Relaxed structures: FrTl2F7

One point defect at a time was put into FrTl2F7: F vacancy (2-fold site); Tl vacancy; F interstitial. The perfect cell has 30 atoms. Its lattice was held, and the atoms relaxed.

FrTl2F7 (Cmmm), relaxed in r2SCAN:
{"group": "Cmmm", "cell": {"a": 6.847, "b": 11.731, "c": 4.397}, "sites": [["F", "2c", 0, 0.5, 0.5], ["F", "4i", 0, 0.2984, 0], ["F", "8q", 0.189, 0.1486, 0.5], ["Fr", "2a", 0, 0, 0], ["Tl", "4j", 0, 0.3101, 0.5]]}

FrTl2F7 (Cmmm), relaxed in PBEsol:
{"group": "Cmmm", "cell": {"a": 6.855, "b": 11.696, "c": 4.398}, "sites": [["F", "2c", 0, 0.5, 0.5], ["F", "4i", 0, 0.297, 0], ["F", "8q", 0.189, 0.1475, 0.5], ["Fr", "2a", 0, 0, 0], ["Tl", "4j", 0, 0.3096, 0.5]]}

A neutral F vacancy (2-fold site) in FrTl2F7 (Cmmm), 30-atom cell, relaxed in r2SCAN:
{"group": "C2/m", "cell": {"a": 11.146, "b": 11.731, "c": 8.138, "beta": 95.2}, "sites": [["F", "4g", 0, 0.3037, 0], ["F", "4i", 0.2115, 0.5, 0.1864], ["F", "8j", 0.0509, 0.3703, 0.3522], ["F", "8j", 0.085, 0.1502, 0.2989], ["F", "8j", 0.1776, 0.206, 0.6453], ["F", "8j", 0.2327, 0.15, 0.0596], ["Fr", "2a", 0, 0, 0], ["Fr", "4i", 0.1924, 0.5, 0.6361], ["Tl", "4h", 0, 0.2219, 0.5], ["Tl", "8j", 0.1692, 0.3148, 0.1622]]}

A neutral F vacancy (2-fold site) in FrTl2F7 (Cmmm), 30-atom cell, relaxed in PBEsol:
{"group": "C2/m", "cell": {"a": 11.152, "b": 11.696, "c": 8.145, "beta": 95.25}, "sites": [["F", "4g", 0, 0.3038, 0], ["F", "4i", 0.2118, 0.5, 0.1861], ["F", "8j", 0.0518, 0.3705, 0.3535], ["F", "8j", 0.0855, 0.148, 0.3], ["F", "8j", 0.1772, 0.2064, 0.6458], ["F", "8j", 0.2319, 0.1492, 0.0592], ["Fr", "2a", 0, 0, 0], ["Fr", "4i", 0.1909, 0.5, 0.638], ["Tl", "4h", 0, 0.221, 0.5], ["Tl", "8j", 0.1692, 0.3143, 0.1625]]}

A neutral Tl vacancy in FrTl2F7 (Cmmm), 30-atom cell, spin-polarized, relaxed in r2SCAN:
29
Lattice="3.4236 -5.8654 4.3971 3.4236 5.8654 4.3971 -6.8472 0 4.3971" pbc="T T T"
F 1.486 -2.075 2.33
F -3.406 0.022 2.341
F 1.465 1.68 2.422
F 0 -3.49 4.397
Fr 0 -0.155 4.397
Fr -6.199 0.116 4.382
F 0 3.358 4.397
F -2.065 -3.968 6.338
F -1.465 1.68 6.372
F 2.189 4.113 6.395
F 2.24 -4.16 6.539
F -1.486 -2.075 6.464
F 3.406 0.022 6.453
Tl 0.005 3.658 6.528
Tl 0.118 -3.677 6.596
F -3.424 0.239 6.596
Tl 3.306 2.189 6.595
Tl -3.424 2.564 6.596
Tl 3.419 -2.208 6.664
F 1.183 1.705 6.652
F 1.235 -1.753 6.796
F -0.535 3.494 8.486
F -0.142 -3.615 8.785
Fr -0.649 0.116 8.81
F -3.282 2.25 8.803
F -2.888 -2.372 9.102
F 1.286 -1.595 10.541
F -1.358 1.897 11.251
F -1.286 -1.595 11.444

A neutral Tl vacancy in FrTl2F7 (Cmmm), 30-atom cell, spin-polarized, relaxed in PBEsol:
29
Lattice="3.4277 -5.8481 4.3981 3.4277 5.8481 4.3981 -6.8554 0 4.3981" pbc="T T T"
F 1.488 -2.141 2.42
F -3.406 -0.019 2.579
F 1.328 1.811 2.566
F 0 -3.708 4.398
Fr 0 -0.245 4.398
Fr -6.178 0.082 4.482
F 3.406 -0.019 6.217
F -1.328 1.811 6.23
F -2.149 4.291 6.329
F -2.07 -4.046 6.401
F -1.488 -2.141 6.376
F 1.215 1.665 6.497
Tl 0.001 3.64 6.525
F 2.189 4.09 6.466
Tl 0.11 -3.709 6.611
F -3.428 0.364 6.597
Tl 3.317 2.139 6.583
Tl -3.428 2.508 6.597
F 2.213 -4.183 6.697
Tl 3.427 -2.209 6.669
F 1.239 -1.758 6.728
F -0.259 3.313 8.531
Fr -0.677 0.082 8.712
F -0.242 -3.425 8.777
F 3.428 -1.946 8.796
F -3.185 2.423 8.815
F -3.169 -2.535 9.061
F -1.357 1.802 11.191
F -1.279 -1.557 11.263

A neutral F interstitial in FrTl2F7 (Cmmm), 30-atom cell, spin-polarized, relaxed in r2SCAN:
31
Lattice="3.4236 -5.8654 4.3971 3.4236 5.8654 4.3971 -6.8472 0 4.3971" pbc="T T T"
F 1.309 -1.744 2.31
F -3.407 0 2.295
F 1.309 1.744 2.31
F -0.068 -3.44 4.397
F 3.361 -2.528 4.4
Fr -6.732 0 4.392
Fr -0.225 0 4.397
F 3.361 2.528 4.4
F -0.068 3.44 4.397
F -3.449 0 6.185
F -2.107 -4.112 6.515
F 2.137 -4.102 6.547
F 1.312 -1.708 6.543
F 1.312 1.708 6.543
F -2.107 4.112 6.515
F 2.137 4.102 6.547
Tl 0.021 -3.626 6.587
Tl -3.419 -2.205 6.603
Tl 3.443 -2.197 6.591
Tl -3.419 2.205 6.603
Tl 3.443 2.197 6.591
Tl 0.021 3.626 6.587
F -1.3 -1.734 6.708
F -1.3 1.734 6.708
F 3.404 0 7.011
F 0.034 -3.46 8.787
F -2.38 0 8.81
Fr 0.074 0 8.784
F 0.034 3.46 8.787
F -1.285 -1.731 10.912
F -1.285 1.731 10.912

A neutral F interstitial in FrTl2F7 (Cmmm), 30-atom cell, spin-polarized, relaxed in PBEsol:
31
Lattice="3.4277 -5.8481 4.3981 3.4277 5.8481 4.3981 -6.8554 0 4.3981" pbc="T T T"
F 1.312 -1.727 2.3
F -3.395 0 2.305
F 1.312 1.727 2.3
F -0.033 -3.38 4.399
F 3.367 -2.551 4.398
Fr -6.77 0 4.389
Fr -0.224 0 4.394
F 3.367 2.551 4.398
F -0.033 3.38 4.399
F -3.442 0 6.15
F -2.114 -4.119 6.482
F 2.146 -4.092 6.547
F -2.114 4.119 6.482
F 2.146 4.092 6.547
Tl 0.02 -3.615 6.586
Tl -3.422 -2.196 6.604
Tl 3.449 -2.185 6.591
F 1.31 -1.679 6.582
F 1.31 1.679 6.582
Tl -3.422 2.196 6.604
Tl 3.449 2.185 6.591
Tl 0.02 3.615 6.586
F -1.294 -1.72 6.705
F -1.294 1.72 6.705
F 3.43 0 7.081
F 0.024 -3.436 8.784
F -2.393 0 8.812
Fr -0.026 0 8.788
F 0.024 3.436 8.784
F -1.277 -1.72 10.92
F -1.277 1.72 10.92
